Relaxed structures: Ru(0001) on Zr-ended CaZrO3(010) (orthorhombic perovskite structure)

The metal film is strained to fit the substrate, and the learned potential PET-MAD placed it. DFT then relaxed the substrate's upper half and the film's two nearest planes, with the rest of the film rigid.

The substrate's slab alone (24 Ca, 72 O and 24 Zr atoms), relaxed in r2SCAN+rVV10:
120
Lattice="5.5648 5.7553 0 -11.1295 5.7553 0 0 0 33.8892" pbc="T T F"
O -2.242 2.582 5.5
O -6.106 5.46 5.5
O -0.542 5.46 5.5
O 5.023 5.46 5.5
O -7.806 8.337 5.5
O -2.242 8.337 5.5
Ca -5.7 3.235 5.663
Ca -0.135 3.235 5.663
Ca -8.213 6.112 5.663
Ca -2.648 6.112 5.663
Ca 2.917 6.112 5.663
Ca -5.7 8.99 5.663
O 1.04 1.773 7.01
O -3.823 4.651 7.01
O 1.742 4.65 7.01
O -4.525 7.528 7.01
O 1.04 7.528 7.01
O -3.823 10.406 7.01
Zr -2.801 2.894 7.43
Zr 2.763 2.894 7.43
Zr -11.111 5.772 7.43
Zr -5.546 5.772 7.43
Zr 0.019 5.772 7.43
Zr -2.801 8.65 7.43
O -1.744 1.076 7.862
O -6.604 3.954 7.862
O -1.039 3.954 7.862
O -7.308 6.832 7.862
O -1.744 6.832 7.862
O -6.604 9.709 7.862
Ca -0.068 2.574 9.476
O -3.382 3.121 9.471
O 2.183 3.121 9.471
Ca -8.279 5.451 9.476
Ca -2.714 5.451 9.476
Ca 2.85 5.451 9.476
O -10.53 5.999 9.471
O -4.966 5.999 9.471
O 0.599 5.999 9.471
Ca -5.633 8.329 9.476
Ca -0.068 8.329 9.476
O -3.382 8.876 9.471
O -1.686 1.15 11
O -6.661 4.028 11
O -1.097 4.028 11
O -7.251 6.906 11
O -1.686 6.906 11
O -6.661 9.783 11
Zr -2.786 2.876 11.458
Zr 2.779 2.876 11.458
Zr -11.126 5.753 11.459
Zr -5.561 5.753 11.459
Zr 0.003 5.753 11.459
Zr -2.786 8.631 11.458
O 1.096 1.729 11.929
O -3.878 4.607 11.929
O 1.687 4.607 11.929
O -4.469 7.484 11.929
O 1.096 7.484 11.929
O -3.878 10.362 11.929
O -2.177 2.635 13.466
Ca -5.488 3.178 13.466
Ca 0.076 3.178 13.466
O -6.17 5.513 13.466
O -0.605 5.513 13.466
O 4.96 5.513 13.466
Ca -8.423 6.055 13.466
Ca -2.859 6.055 13.466
Ca 2.706 6.055 13.466
O -7.742 8.391 13.466
O -2.177 8.391 13.466
Ca -5.488 8.933 13.466
O 1.128 1.696 14.967
O -3.911 4.574 14.966
O 1.654 4.574 14.966
O -4.436 7.452 14.967
O 1.128 7.452 14.967
O -3.911 10.329 14.966
Zr -0.002 0.015 15.444
Zr -2.78 2.892 15.444
Zr 2.785 2.892 15.444
Zr -5.567 5.77 15.444
Zr -0.002 5.77 15.444
Zr -2.78 8.648 15.444
O -1.665 1.172 15.947
O -6.682 4.049 15.948
O -1.117 4.049 15.948
O -7.23 6.927 15.947
O -1.665 6.927 15.947
O -6.682 9.805 15.948
O -3.417 3.099 17.46
O 2.148 3.099 17.46
O -10.495 5.977 17.46
O -4.93 5.977 17.46
O 0.634 5.977 17.46
O -3.417 8.854 17.46
Ca -0.157 2.624 17.583
Ca -8.19 5.502 17.583
Ca -2.625 5.502 17.583
Ca 2.939 5.502 17.583
Ca -5.721 8.379 17.583
Ca -0.157 8.379 17.583
O -1.581 1.303 19.013
O -6.766 4.181 19.013
O -1.201 4.181 19.013
O -7.146 7.059 19.013
O -1.581 7.059 19.013
O -6.766 9.936 19.013
Zr -2.911 2.866 19.369
Zr 2.654 2.866 19.369
Zr -11.001 5.743 19.369
Zr -5.436 5.743 19.369
Zr 0.129 5.743 19.369
Zr -2.911 8.621 19.369
O 1.073 1.756 19.832
O -3.855 4.634 19.832
O 1.709 4.634 19.832
O -4.492 7.511 19.832
O 1.073 7.511 19.832
O -3.855 10.389 19.832

The strained film alone (60 Ru atoms), relaxed in r2SCAN+rVV10:
60
Lattice="5.5648 5.7553 0 -11.1295 5.7553 0 0 0 33.8892" pbc="T T F"
Ru 0.254 1.262 22.133
Ru -2.343 2.03 22.133
Ru -4.94 2.797 22.133
Ru 2.109 3.181 22.133
Ru -0.488 3.948 22.133
Ru -3.085 4.715 22.133
Ru 3.964 5.099 22.133
Ru -5.682 5.483 22.133
Ru 1.367 5.866 22.133
Ru -8.279 6.25 22.133
Ru -1.23 6.634 22.133
Ru -3.827 7.401 22.133
Ru -6.424 8.168 22.133
Ru -1.972 9.32 22.133
Ru -4.569 10.087 22.133
Ru -0.83 2.408 24.175
Ru -3.427 3.176 24.175
Ru -6.024 3.943 24.175
Ru 1.025 4.327 24.175
Ru -8.621 4.711 24.175
Ru -1.572 5.094 24.175
Ru -4.169 5.862 24.175
Ru 2.88 6.245 24.175
Ru -6.766 6.629 24.175
Ru 0.283 7.013 24.175
Ru -9.363 7.396 24.175
Ru -2.314 7.78 24.175
Ru -4.911 8.547 24.175
Ru -7.508 9.315 24.175
Ru -5.653 11.233 24.175
Ru 0.258 1.262 26.285
Ru -2.339 2.029 26.285
Ru -4.935 2.797 26.285
Ru 2.113 3.18 26.285
Ru -0.484 3.948 26.285
Ru -3.08 4.715 26.285
Ru 3.968 5.099 26.285
Ru -5.677 5.482 26.285
Ru 1.371 5.866 26.285
Ru -8.274 6.25 26.285
Ru -1.226 6.634 26.285
Ru -3.822 7.401 26.285
Ru -6.419 8.168 26.285
Ru -1.968 9.319 26.285
Ru -4.564 10.087 26.285
Ru -0.855 2.413 28.413
Ru -3.452 3.18 28.413
Ru -6.048 3.948 28.413
Ru 1 4.331 28.413
Ru -8.645 4.715 28.413
Ru -1.597 5.099 28.413
Ru -4.194 5.866 28.413
Ru 2.855 6.25 28.413
Ru -6.79 6.634 28.413
Ru 0.258 7.017 28.413
Ru -9.387 7.401 28.413
Ru -2.339 7.785 28.413
Ru -4.936 8.552 28.413
Ru -7.532 9.319 28.413
Ru -5.678 11.238 28.413
